Relaxed structures from a DFT study of a Si dangling bond (backed by two Si and one Ge) near the interface of HfO2/SiO2 on Si0.75Ge0.25(001) strained to Si

They can include metastable forms and reference structures, such as a clean host or a free molecule. Learned potentials proposed many of the starting structures, and made any amorphous part.

A reaction's end (Ge22H5Hf33O131Si100, net moment 1 μB), relaxed in r2SCAN:
291
Lattice="10.8885 0 0 0 10.8885 0 1.0626 -0.3853 38.1647" pbc="T T T"
O 2.836 2.772 0.074
O 8.304 8.141 0.122
Si 4.043 3.867 0.226
Si 9.471 9.275 0.204
Si 1.588 1.755 0.33
Si 1.993 7.064 0.298
Si 4.062 9.396 0.286
Si 7.199 6.986 0.403
Si 7.497 1.807 0.491
Si 9.136 3.578 0.489
Ge 2.818 0.063 1.546
Si 0.236 8.143 1.504
Si 8.507 0.056 1.639
Si 5.669 2.778 1.612
Si 3.063 5.511 1.642
Ge 5.582 8.185 1.632
Ge 8.296 5.396 1.737
Ge 0.06 2.76 1.767
Si 4.284 1.382 2.943
Ge 1.549 4.217 3.002
Si 9.8 6.796 2.968
Si 1.511 9.528 2.975
Ge 7.012 9.619 2.974
Si 6.907 4.098 3.138
Si 4.328 6.812 3.114
Si 9.758 1.3 3.179
Si 5.603 0.047 4.376
Ge 2.923 2.743 4.364
Si 8.336 2.72 4.432
Si 0.194 5.514 4.441
Si 2.904 8.206 4.373
Ge 8.394 8.166 4.355
Si 0.248 -0.039 4.475
Si 5.641 5.478 4.519
Si 1.578 1.374 5.81
Si 6.963 1.374 5.758
Si 4.248 4.112 5.793
Si 9.723 4.103 5.786
Si 7.031 6.837 5.83
Si 1.558 6.862 5.762
Si 9.731 9.527 5.783
Si 4.275 9.556 5.775
Ge 8.341 0.01 7.142
Si 2.955 0.049 7.175
Ge 5.6 2.723 7.154
Si 11.086 2.739 7.165
Ge 2.897 5.491 7.17
Si 8.399 5.48 7.179
Si 5.646 8.202 7.173
Ge 11.061 8.155 7.179
Si 9.722 1.376 8.529
Ge 6.983 4.13 8.549
Si 4.281 1.377 8.599
Si 1.532 4.113 8.554
Si 4.305 6.831 8.556
Si 9.713 6.809 8.607
Si 6.996 9.543 8.571
Ge 1.56 9.574 8.556
Si 5.675 0.03 9.946
Si 11.018 0.01 9.915
Si 2.933 2.802 9.909
Ge 8.345 2.706 9.954
Si 5.623 5.482 9.954
Si 11.086 5.457 9.956
Ge 2.957 8.187 9.975
Si 8.349 8.19 9.951
Si 1.525 1.409 11.136
Si 9.69 4.121 11.287
Si 1.549 6.814 11.34
Si 6.979 6.838 11.301
Si 4.367 9.57 11.321
Si 6.988 1.346 11.404
Si 4.293 4.128 11.365
Si 9.683 9.549 11.363
Ge 2.931 0.112 12.512
Ge 11.037 2.667 12.55
Si 2.964 5.543 12.72
Ge 8.327 5.478 12.687
Si 11.08 8.187 12.695
Si 8.331 -0.013 12.809
Si 5.648 2.745 12.757
Ge 5.67 8.209 12.787
Ge 1.535 4.086 13.894
Si 1.622 9.607 13.889
Si 9.759 1.328 14.081
Si 4.256 1.359 14.059
Si 9.73 6.841 14.085
Si 6.974 4.113 14.153
Si 4.224 6.917 14.207
Ge 7.059 9.532 14.386
Si 2.613 2.514 15.223
Si 10.893 5.21 15.245
Si 4.972 10.356 15.192
Si 0.529 0.182 15.314
Si 8.692 2.982 15.311
Si 3.23 8.76 15.347
Si 5.829 5.752 15.449
Si 8.253 7.814 15.639
O 1.555 1.383 15.763
O 9.795 4.1 15.835
O 7.042 6.753 15.903
H 0.777 5.816 16.351
O 3.081 3.284 16.584
O 8.12 2.211 16.651
O 11.17 10.249 16.728
O 2.451 8.631 16.829
O 5.131 5.361 16.877
O 5.283 0.072 17.136
O 8.891 8.043 17.145
H 6.155 0.364 17.459
H 4.617 0.685 17.492
Si 1.256 9.346 17.681
Si 2.598 3.352 18.121
O 6.448 3.503 18.14
Si 7.854 2.698 18.167
O 1.065 3.915 18.249
O 10.032 5.873 18.183
Si 5.304 4.641 18.297
Si 9.784 7.466 18.374
O 11.209 8.231 18.394
O 2.737 1.85 18.715
O 9.222 3.42 18.68
O 3.815 4.201 18.81
Si 10.504 4.45 18.82
O 1.952 10.243 18.846
O 7.438 1.398 19.039
O 5.936 5.582 19.457
Si 2.077 0.736 19.682
O 9.002 7.708 19.806
O 0.591 1.297 20.048
O 6.688 10.036 20.127
Si 7.547 0.515 20.394
O 10.735 4.7 20.39
O 9.149 0.269 20.573
O 2.946 0.555 21.026
Si 6.389 5.176 20.964
Si 10.409 1.036 21.209
O 7.834 4.516 21.225
Si 9.198 7.973 21.395
Hf 6.003 8.773 21.466
O 5.286 4.142 21.591
O 6.39 6.644 21.677
O 7.077 1.201 21.768
O 3.251 5.741 21.818
O 10.36 8.947 21.751
Hf 9.716 4.452 21.995
O 4.151 8.212 22.033
O 10.036 2.407 22.061
O 7.857 8.556 22.221
O 2.852 3.124 22.316
Si 3.888 4.348 22.345
O 9.326 6.566 22.251
O 1.55 7.684 22.302
O 11.061 0.272 22.483
Si 3.013 7.169 22.524
O 5.406 10.256 22.721
Hf 3.146 1.02 22.943
O 11.293 4.803 23.305
Hf 0.697 9.221 23.281
O 2.59 9.939 23.438
Hf 7.583 6.625 23.503
Hf 6.583 0.838 23.673
O 4.905 1.938 23.724
O 1.592 1.802 23.891
O 3.841 4.581 24.003
O 6.47 4.992 23.974
Hf 10.438 1.526 24.115
O 8.408 1.966 24.148
O 8.86 4.85 24.113
O 3.347 7.192 24.198
O 5.879 7.602 24.2
Hf 1.845 3.816 24.333
Hf 4.442 9.181 24.278
O 11.466 7.814 24.814
Hf 10.43 6.02 24.893
O 8.734 7.442 24.949
O 10.636 10.586 24.883
O 6.222 10.141 25.036
Hf 5.038 5.906 25.14
O 3.715 0.324 25.204
Hf 7.501 3.59 25.168
O 10.998 3.058 25.413
O 1.381 5.466 25.625
O 6.581 1.658 25.687
Hf 4.541 2.182 25.869
O 2.718 2.996 26.054
O 5.585 3.995 26.083
Hf 2.158 7.304 26.166
O 3.716 8.761 26.179
O 6.701 6.256 26.475
O 3.76 6.01 26.662
O 8.602 9.756 26.674
O 9.792 5.981 26.767
Hf 6.819 -0.257 26.905
Hf 8.298 7.573 26.944
Hf 10.521 10.405 26.944
O 1.454 0.76 26.998
O 1.281 9.105 27.021
O 7.994 3.742 27.058
Hf 3.018 10.46 27.058
O 9.921 1.437 27.183
Hf 0.938 2.7 27.316
O 4.691 0.876 27.499
O 6.491 8.806 27.707
Hf 6.51 4.902 28.048
O 1.948 6.892 28.225
O 9.972 7.933 28.175
O 7.262 1.121 28.338
O 10.388 3.898 28.354
Hf 8.875 2.479 28.531
O 2.24 3.778 28.472
O 4.904 3.658 28.609
Hf 3.38 5.457 28.65
O 8.022 6.16 28.702
Hf 9.955 5.839 28.909
O 5.225 6.377 29
O 2.77 9.71 29.019
O 10.62 10.321 29.025
Hf 0.833 8.497 29.133
Hf 5.596 1.867 29.359
O 0.922 1.853 29.496
Hf 5.761 8.319 29.542
O 7.299 3.455 29.555
O 5.408 10.476 29.813
O 3.725 1.496 30.044
O 11.069 6.922 30.266
O 9.276 1.865 30.424
Hf 2.352 2.957 30.355
O 2.901 5.099 30.533
O 7.378 8.194 30.517
Hf 10.897 0.476 30.738
Hf 3.604 10.352 30.674
O 9.535 4.654 30.886
O 4.398 8.46 31.039
O 0.914 9.348 31.039
O 5.846 2.493 31.389
Hf 7.925 3.231 31.549
O 1.943 0.845 31.75
O 1.049 3.674 31.805
Si 10.57 4.491 32.108
Si 7.706 8.39 32.088
O 3.497 3.367 32.222
O 7.066 4.916 32.22
O 9.167 7.826 32.35
Hf 11.159 7.857 32.3
O 9.877 0.08 32.428
O 2.387 7.199 32.411
O 7.459 9.937 32.462
Hf 2.509 5.171 32.615
Si 4.828 2.588 32.666
O 7.8 1.69 32.776
O 11.228 5.801 32.774
O 3.203 9.825 32.849
O 6.493 7.577 32.901
O 4.257 1.102 33.029
Si 8.403 0.232 33.075
Si 2.742 0.464 33.142
O 4.716 5.93 33.088
Hf 4.047 7.939 33.115
O 9.744 3.575 33.203
Si 6.366 5.924 33.237
O 5.434 3.308 33.998
O 11.186 8.712 34.086
O 1.916 0.771 34.457
O 2.432 5.179 34.575
O 7.176 5.826 34.65
O 8.255 0.051 34.697
Si 9.967 3.423 34.868
O 3.407 7.591 34.968
O 11.496 2.874 35.199
O 8.774 2.494 35.402
O 9.627 4.903 35.406
O 9.248 7.458 35.388
O 3.477 2.532 35.47
Si 5.104 2.786 35.529
Si 10.746 8.127 35.519
Si 1.944 1.953 35.58
Si 8.478 6.049 35.61
Si 2.429 6.43 35.599
Si 7.794 1.226 35.709
O 6.182 1.551 35.656
O 11.809 6.96 35.87
O 5.438 3.78 36.779
O 10.808 9.2 36.768
O 1.848 1.265 37.042
O 2.836 5.859 37.067
O 7.865 5.973 37.111
O 8.117 0.765 37.212
H 5.777 9.585 37.243
H 10.693 3.625 37.333
O 4.01 7.913 37.97

A reaction's end (Ge22H5Hf33O131Si100, net moment 1 μB), relaxed in r2SCAN:
291
Lattice="10.8885 0 0 0 10.8885 0 1.0626 -0.3853 38.1647" pbc="T T T"
O 2.849 2.767 0.079
O 8.319 8.137 0.127
Si 4.055 3.866 0.222
Si 9.483 9.274 0.2
Si 1.6 1.752 0.328
Si 2.006 7.063 0.293
Si 4.079 9.393 0.281
Si 7.212 6.984 0.402
Si 7.509 1.806 0.486
Si 9.151 3.575 0.485
Ge 2.835 0.061 1.542
Si 0.252 8.143 1.499
Si 8.523 0.055 1.634
Si 5.684 2.778 1.607
Si 3.078 5.51 1.637
Ge 5.597 8.184 1.631
Ge 8.312 5.394 1.733
Ge 0.075 2.758 1.765
Si 4.303 1.38 2.939
Ge 1.566 4.215 2.997
Si 9.818 6.793 2.962
Si 1.53 9.524 2.969
Ge 7.03 9.617 2.97
Si 6.925 4.093 3.133
Si 4.344 6.808 3.109
Si 9.775 1.296 3.174
Ge 8.413 8.164 4.349
Si 5.623 0.044 4.373
Ge 2.942 2.742 4.359
Si 8.355 2.716 4.426
Si 0.212 5.511 4.436
Si 2.921 8.201 4.369
Si 0.269 -0.042 4.468
Si 5.661 5.475 4.512
Si 1.599 1.37 5.803
Si 6.987 1.37 5.754
Si 4.269 4.111 5.788
Si 9.744 4.097 5.778
Si 7.052 6.831 5.822
Si 1.578 6.855 5.758
Si 4.296 9.548 5.767
Si 9.755 9.523 5.775
Ge 8.372 0.008 7.137
Ge 5.621 2.718 7.144
Si 2.977 0.042 7.163
Si 0.219 2.734 7.158
Ge 2.921 5.49 7.17
Si 8.42 5.474 7.17
Ge 11.08 8.149 7.172
Si 5.669 8.195 7.164
Si 9.752 1.373 8.533
Si 1.555 4.104 8.545
Ge 7.007 4.121 8.538
Ge 1.583 9.569 8.545
Si 4.304 1.367 8.585
Si 4.333 6.829 8.559
Si 9.735 6.799 8.6
Si 7.025 9.535 8.555
Si 5.712 0.027 9.927
Si 11.05 -0.004 9.917
Si 2.953 2.785 9.895
Si 11.112 5.449 9.946
Si 8.37 8.184 9.942
Ge 8.367 2.705 9.95
Si 5.645 5.464 9.951
Ge 2.974 8.194 9.976
Si 1.579 1.384 11.148
Si 4.313 4.096 11.347
Si 9.717 4.117 11.28
Si 1.575 6.808 11.332
Si 7.002 6.825 11.292
Si 4.414 9.573 11.31
Si 7.016 1.334 11.394
Si 9.706 9.539 11.357
Ge 3.005 0.117 12.537
Ge 11.049 2.641 12.539
Si 5.673 2.725 12.741
Si 2.98 5.51 12.694
Ge 8.372 5.49 12.696
Si 11.112 8.184 12.688
Si 8.339 -0.04 12.807
Ge 5.686 8.165 12.761
Ge 1.565 4.043 13.864
Si 1.678 9.594 13.876
Si 9.775 1.302 14.074
Si 7.013 4.102 14.12
Si 9.778 6.846 14.1
Si 4.234 6.866 14.188
Ge 7.038 9.495 14.354
Si 4.607 1.528 14.497
Si 10.944 5.188 15.24
Si 0.565 0.166 15.3
Si 2.643 2.521 15.261
Si 8.716 2.966 15.317
Si 5.854 5.721 15.441
Si 3.235 8.702 15.364
Si 5.055 10.29 15.492
H 5.494 2.137 15.591
Si 8.257 7.811 15.63
O 1.589 1.363 15.739
O 9.829 4.088 15.804
O 7.073 6.718 15.886
H 0.825 5.776 16.357
O 2.942 3.399 16.593
O 8.159 2.217 16.663
O 11.188 10.231 16.7
O 2.437 8.59 16.828
O 5.134 5.354 16.86
O 8.876 8.078 17.134
O 5.239 10.494 17.12
H 5.941 0.166 17.47
Si 1.262 9.341 17.682
O 6.45 3.515 18.12
Si 7.849 2.706 18.173
Si 2.553 3.401 18.153
O 9.993 5.905 18.163
O 1.032 3.982 18.308
Si 5.299 4.639 18.29
Si 9.759 7.497 18.373
O 11.191 8.248 18.397
O 2.667 1.904 18.73
O 9.202 3.457 18.692
O 3.808 4.223 18.81
Si 10.464 4.502 18.843
O 1.952 10.254 18.827
O 7.45 1.427 19.065
O 5.93 5.583 19.448
Si 2.06 0.749 19.665
O 8.979 7.734 19.805
O 11.445 1.265 20.038
O 6.665 10.054 20.134
Si 7.525 0.529 20.402
O 10.677 4.778 20.41
O 9.119 0.255 20.606
O 2.921 0.568 21.019
Si 6.362 5.185 20.963
Si 10.388 1.029 21.211
O 7.802 4.521 21.242
Si 9.169 7.984 21.4
Hf 5.975 8.786 21.456
O 5.256 4.152 21.586
O 6.359 6.653 21.674
O 7.049 1.218 21.776
O 3.225 5.752 21.82
O 10.333 8.952 21.766
Hf 9.679 4.454 22.011
O 4.127 8.223 22.049
O 10.025 2.412 22.053
O 7.825 8.566 22.221
O 2.824 3.135 22.316
Si 3.862 4.358 22.344
O 9.293 6.576 22.255
O 1.527 7.693 22.308
O 11.047 0.278 22.491
Si 2.989 7.177 22.53
O 5.382 10.265 22.721
Hf 3.123 1.027 22.93
O 11.268 4.808 23.312
Hf 0.676 9.229 23.287
O 2.569 9.951 23.441
Hf 7.554 6.634 23.502
Hf 6.56 0.845 23.672
O 4.879 1.943 23.726
O 1.575 1.809 23.895
O 3.818 4.588 24.003
O 6.447 4.997 23.977
Hf 10.42 1.532 24.114
O 8.391 1.977 24.149
O 8.836 4.859 24.117
O 3.322 7.196 24.205
O 5.855 7.605 24.21
Hf 1.824 3.822 24.333
Hf 4.421 9.188 24.278
O 11.444 7.822 24.821
Hf 10.409 6.029 24.894
O 10.617 10.595 24.889
O 8.71 7.448 24.951
O 6.205 10.144 25.036
Hf 5.015 5.91 25.143
O 3.699 0.325 25.214
Hf 7.479 3.596 25.17
O 10.98 3.061 25.417
O 1.358 5.472 25.628
O 6.561 1.664 25.687
Hf 4.52 2.185 25.867
O 2.698 3.003 26.057
O 5.565 3.998 26.088
Hf 2.138 7.308 26.168
O 3.697 8.764 26.183
O 6.682 6.258 26.48
O 3.739 6.012 26.667
O 8.586 9.761 26.678
O 9.77 5.986 26.768
Hf 6.802 -0.253 26.903
Hf 8.279 7.577 26.944
Hf 10.505 10.41 26.946
O 1.439 0.765 27.005
O 1.263 9.11 27.026
O 7.976 3.745 27.061
Hf 3.004 10.463 27.06
O 9.907 1.441 27.189
Hf 0.923 2.704 27.315
O 4.674 0.884 27.504
O 6.475 8.809 27.708
Hf 6.492 4.906 28.05
O 1.927 6.894 28.229
O 9.955 7.936 28.178
O 7.247 1.124 28.337
O 10.371 3.902 28.357
Hf 8.859 2.484 28.531
O 2.223 3.782 28.476
O 4.887 3.663 28.618
Hf 3.363 5.462 28.652
O 8.005 6.161 28.708
Hf 9.938 5.844 28.908
O 5.207 6.382 29.003
O 2.756 9.71 29.022
O 10.604 10.324 29.029
Hf 0.817 8.501 29.134
Hf 5.581 1.87 29.356
O 0.909 1.857 29.503
Hf 5.75 8.321 29.542
O 7.283 3.457 29.558
O 5.394 10.476 29.813
O 3.713 1.496 30.049
O 11.052 6.926 30.27
O 9.26 1.867 30.426
Hf 2.342 2.959 30.355
O 2.888 5.102 30.538
O 7.368 8.198 30.52
Hf 10.884 0.479 30.739
Hf 3.591 10.352 30.674
O 9.523 4.653 30.892
O 4.389 8.46 31.043
O 0.904 9.35 31.042
O 5.837 2.49 31.392
Hf 7.914 3.23 31.549
O 1.932 0.845 31.756
O 1.04 3.675 31.809
Si 10.562 4.491 32.11
Si 7.696 8.395 32.09
O 3.489 3.369 32.225
O 7.059 4.917 32.225
Hf 11.149 7.856 32.296
O 9.867 0.082 32.432
O 2.378 7.2 32.414
O 9.157 7.833 32.357
O 7.447 9.942 32.465
Hf 2.498 5.171 32.615
Si 4.819 2.588 32.667
O 7.792 1.695 32.785
O 11.219 5.801 32.777
O 6.485 7.579 32.905
O 3.196 9.825 32.854
O 4.248 1.104 33.037
Si 8.394 0.234 33.076
Si 2.734 0.464 33.144
O 4.71 5.931 33.093
Hf 4.039 7.939 33.112
O 9.741 3.573 33.209
Si 6.36 5.927 33.24
O 5.43 3.307 33.999
O 11.186 8.71 34.087
O 1.912 0.77 34.463
O 2.425 5.178 34.577
O 8.25 0.05 34.7
O 7.173 5.829 34.653
Si 9.965 3.422 34.871
O 3.403 7.593 34.97
O 11.494 2.874 35.207
O 8.775 2.493 35.412
O 9.625 4.902 35.412
O 9.248 7.458 35.394
O 3.476 2.534 35.478
Si 5.104 2.786 35.527
Si 10.748 8.126 35.518
Si 1.944 1.953 35.582
Si 8.477 6.049 35.61
Si 2.428 6.43 35.597
Si 7.793 1.225 35.71
O 6.181 1.552 35.663
O 11.808 6.96 35.879
O 5.442 3.782 36.777
O 10.812 9.202 36.766
O 1.853 1.265 37.047
O 2.841 5.859 37.066
O 7.867 5.974 37.114
O 8.118 0.761 37.214
H 5.796 9.581 37.24
H 10.714 3.629 37.334
O 4.027 7.91 37.969

A reaction's end (Ge22H5Hf33O131Si100, net moment 1 μB), relaxed in r2SCAN:
291
Lattice="10.8885 0 0 0 10.8885 0 1.0626 -0.3853 38.1647" pbc="T T T"
O 2.842 2.762 0.074
O 8.311 8.131 0.124
Si 4.047 3.86 0.227
Si 9.475 9.268 0.206
Si 1.592 1.747 0.329
Si 1.997 7.056 0.298
Si 4.068 9.386 0.284
Si 7.204 6.978 0.405
Si 7.501 1.8 0.491
Si 9.141 3.569 0.489
Ge 2.824 0.054 1.544
Si 0.242 8.135 1.504
Si 8.511 0.048 1.639
Si 5.674 2.771 1.611
Si 3.067 5.503 1.642
Ge 5.587 8.177 1.633
Ge 8.301 5.387 1.737
Ge 0.065 2.751 1.767
Si 4.291 1.372 2.941
Ge 1.555 4.207 3.001
Si 9.806 6.786 2.966
Si 1.518 9.519 2.974
Ge 7.018 9.609 2.973
Si 6.913 4.088 3.138
Si 4.334 6.802 3.113
Si 9.764 1.29 3.178
Si 5.61 0.036 4.374
Ge 2.93 2.732 4.362
Si 8.342 2.709 4.431
Si 0.2 5.503 4.439
Si 2.91 8.196 4.372
Ge 8.4 8.156 4.353
Si 5.648 5.468 4.518
Si 0.255 10.839 4.474
Si 1.586 1.363 5.808
Si 6.971 1.361 5.756
Si 4.256 4.101 5.791
Si 9.732 4.091 5.784
Si 1.566 6.849 5.759
Si 7.039 6.826 5.828
Si 4.284 9.545 5.773
Si 9.739 9.515 5.78
Ge 8.351 -0.002 7.14
Ge 5.607 2.708 7.149
Si 2.964 0.038 7.172
Si 0.206 2.728 7.164
Ge 2.904 5.478 7.168
Si 8.407 5.467 7.176
Ge 11.069 8.143 7.174
Si 5.655 8.19 7.171
Si 9.733 1.362 8.528
Ge 6.993 4.112 8.541
Ge 1.571 9.56 8.548
Si 4.287 1.366 8.597
Si 1.54 4.101 8.555
Si 4.314 6.817 8.552
Si 9.723 6.794 8.603
Si 7.006 9.53 8.569
Si 5.684 0.018 9.941
Si 11.035 -0.004 9.91
Si 2.939 2.79 9.912
Si 5.63 5.46 9.944
Si 8.363 8.176 9.947
Ge 8.355 2.694 9.95
Si 11.095 5.444 9.957
Ge 2.964 8.173 9.968
Si 1.536 1.392 11.141
Si 9.701 4.104 11.287
Si 1.561 6.801 11.341
Si 6.991 6.811 11.283
Si 4.374 9.557 11.31
Si 6.998 1.334 11.398
Si 4.3 4.117 11.365
Si 9.706 9.531 11.356
Ge 2.949 0.1 12.517
Ge 11.044 2.65 12.555
Si 2.971 5.531 12.726
Ge 8.337 5.463 12.686
Si 11.1 8.174 12.702
Si 8.349 -0.032 12.788
Si 5.655 2.731 12.755
Ge 5.675 8.173 12.751
Ge 1.55 4.06 13.898
Si 1.644 9.598 13.898
Si 4.275 1.344 14.069
Si 9.759 1.308 14.085
Si 9.749 6.818 14.084
Si 6.975 4.103 14.152
Si 4.237 6.916 14.205
Ge 7.074 9.482 14.319
Si 2.635 2.5 15.242
Si 10.896 5.176 15.245
Si 5.035 10.341 15.189
Si 0.541 0.175 15.312
Si 8.679 2.959 15.315
Si 5.839 5.753 15.447
Si 3.267 8.769 15.361
Si 8.269 7.803 15.622
O 1.563 1.375 15.762
O 9.79 4.07 15.834
O 7.063 6.741 15.903
H 0.772 5.786 16.353
O 3.073 3.295 16.592
O 8.073 2.193 16.664
O 11.179 10.246 16.724
H 6.476 0.878 16.773
O 2.476 8.644 16.837
O 5.682 0.324 16.925
O 5.125 5.384 16.872
O 8.896 8.07 17.129
Si 1.274 9.357 17.683
H 5.883 10.653 17.695
Si 2.596 3.376 18.131
O 6.473 3.563 18.141
Si 7.859 2.736 18.186
O 1.072 3.971 18.244
O 10.024 5.903 18.177
Si 5.301 4.671 18.297
Si 9.786 7.496 18.365
O 11.218 8.245 18.391
O 9.244 3.446 18.648
O 2.683 1.902 18.766
O 3.818 4.226 18.81
Si 10.511 4.487 18.814
O 1.961 10.259 18.844
O 7.461 1.468 19.094
O 5.917 5.622 19.459
Si 2.055 0.75 19.689
O 8.996 7.744 19.793
O 11.437 1.265 20.049
O 6.633 10.078 20.099
Si 7.521 0.54 20.411
O 10.723 4.722 20.389
O 9.111 0.244 20.611
O 2.914 0.562 21.042
Si 6.377 5.2 20.96
Si 10.378 1.026 21.219
O 7.822 4.533 21.21
Si 9.187 7.992 21.387
Hf 5.986 8.798 21.464
O 5.279 4.162 21.59
O 6.381 6.666 21.68
O 7.048 1.211 21.789
O 3.239 5.751 21.819
O 10.359 8.948 21.753
Hf 9.701 4.461 21.99
O 4.142 8.221 22.025
O 10.014 2.412 22.056
O 9.304 6.579 22.238
O 7.845 8.586 22.203
O 2.848 3.135 22.322
Si 3.882 4.361 22.346
O 1.543 7.694 22.308
O 11.034 0.277 22.5
Si 3.006 7.18 22.524
O 5.391 10.266 22.73
Hf 3.137 1.03 22.949
O 11.28 4.808 23.303
Hf 0.687 9.229 23.287
O 2.581 9.947 23.448
Hf 7.572 6.639 23.5
Hf 6.571 0.846 23.692
O 4.896 1.95 23.739
O 1.579 1.811 23.889
O 3.832 4.597 24.004
O 6.462 5.007 23.973
Hf 10.425 1.534 24.121
O 8.849 4.862 24.108
O 8.396 1.976 24.155
O 3.341 7.205 24.199
O 5.871 7.615 24.204
Hf 1.837 3.825 24.329
Hf 4.431 9.191 24.288
O 11.456 7.822 24.819
Hf 10.421 6.027 24.893
O 8.727 7.452 24.948
O 10.628 10.597 24.894
O 6.212 10.147 25.047
Hf 5.03 5.917 25.141
O 3.707 0.331 25.214
Hf 7.492 3.602 25.17
O 10.99 3.069 25.416
O 1.373 5.475 25.622
O 6.573 1.667 25.7
Hf 4.533 2.191 25.88
O 2.709 3.004 26.052
O 5.578 4.005 26.082
Hf 2.149 7.311 26.169
O 3.708 8.766 26.188
O 6.695 6.262 26.476
O 3.751 6.017 26.663
O 8.594 9.764 26.681
O 9.783 5.988 26.767
Hf 6.809 -0.253 26.916
Hf 8.291 7.58 26.944
Hf 10.513 10.412 26.95
O 1.448 0.768 27.005
O 1.273 9.112 27.026
O 7.988 3.749 27.06
Hf 3.011 10.466 27.065
O 9.916 1.445 27.187
Hf 0.931 2.707 27.315
O 4.685 0.879 27.507
O 6.486 8.807 27.712
Hf 6.503 4.908 28.049
O 1.938 6.896 28.227
O 9.965 7.938 28.178
O 7.259 1.125 28.346
O 10.382 3.906 28.356
Hf 8.87 2.487 28.535
O 2.235 3.781 28.473
O 4.899 3.658 28.604
Hf 3.371 5.462 28.65
O 8.015 6.165 28.704
Hf 9.947 5.845 28.911
O 5.217 6.378 29.001
O 2.762 9.714 29.025
O 10.612 10.326 29.03
Hf 0.825 8.503 29.137
Hf 5.592 1.873 29.362
O 0.915 1.859 29.5
Hf 5.757 8.318 29.546
O 7.292 3.462 29.558
O 5.404 10.476 29.814
O 3.721 1.499 30.047
O 11.062 6.926 30.269
O 9.27 1.872 30.427
Hf 2.348 2.959 30.356
O 2.898 5.101 30.534
O 7.374 8.193 30.522
Hf 10.892 0.481 30.743
Hf 3.602 10.354 30.677
O 9.53 4.659 30.888
O 4.394 8.46 31.042
O 0.907 9.351 31.044
O 5.842 2.497 31.391
Hf 7.921 3.235 31.552
O 1.939 0.847 31.753
O 1.045 3.678 31.806
Si 10.566 4.494 32.109
Si 7.701 8.393 32.092
O 3.492 3.369 32.224
O 7.063 4.92 32.223
Hf 11.154 7.859 32.303
O 9.871 0.084 32.431
O 2.383 7.201 32.414
O 9.162 7.83 32.356
O 7.453 9.941 32.461
Hf 2.504 5.173 32.616
Si 4.823 2.59 32.669
O 7.794 1.693 32.779
O 11.224 5.803 32.777
O 6.488 7.58 32.907
O 3.201 9.826 32.852
O 4.253 1.104 33.03
Si 8.397 0.235 33.075
Si 2.739 0.465 33.143
O 4.713 5.932 33.091
Hf 4.043 7.94 33.119
O 9.741 3.575 33.204
Si 6.363 5.927 33.241
O 5.431 3.309 34.001
O 11.184 8.713 34.09
O 1.913 0.77 34.459
O 2.429 5.177 34.575
O 8.25 0.05 34.697
O 7.173 5.826 34.653
Si 9.965 3.421 34.869
O 3.403 7.59 34.971
O 11.494 2.873 35.2
O 8.772 2.493 35.404
O 9.626 4.902 35.407
O 9.246 7.457 35.391
O 3.475 2.532 35.472
Si 5.103 2.786 35.53
Si 10.745 8.125 35.522
Si 1.943 1.952 35.582
Si 8.477 6.048 35.612
Si 2.426 6.427 35.6
Si 7.792 1.224 35.71
O 6.179 1.55 35.658
O 11.806 6.957 35.872
O 5.438 3.779 36.781
O 10.809 9.197 36.77
O 1.848 1.263 37.043
O 2.834 5.854 37.067
O 7.865 5.968 37.113
O 8.116 0.761 37.212
H 5.784 9.573 37.242
H 10.698 3.618 37.333
O 4.017 7.903 37.969
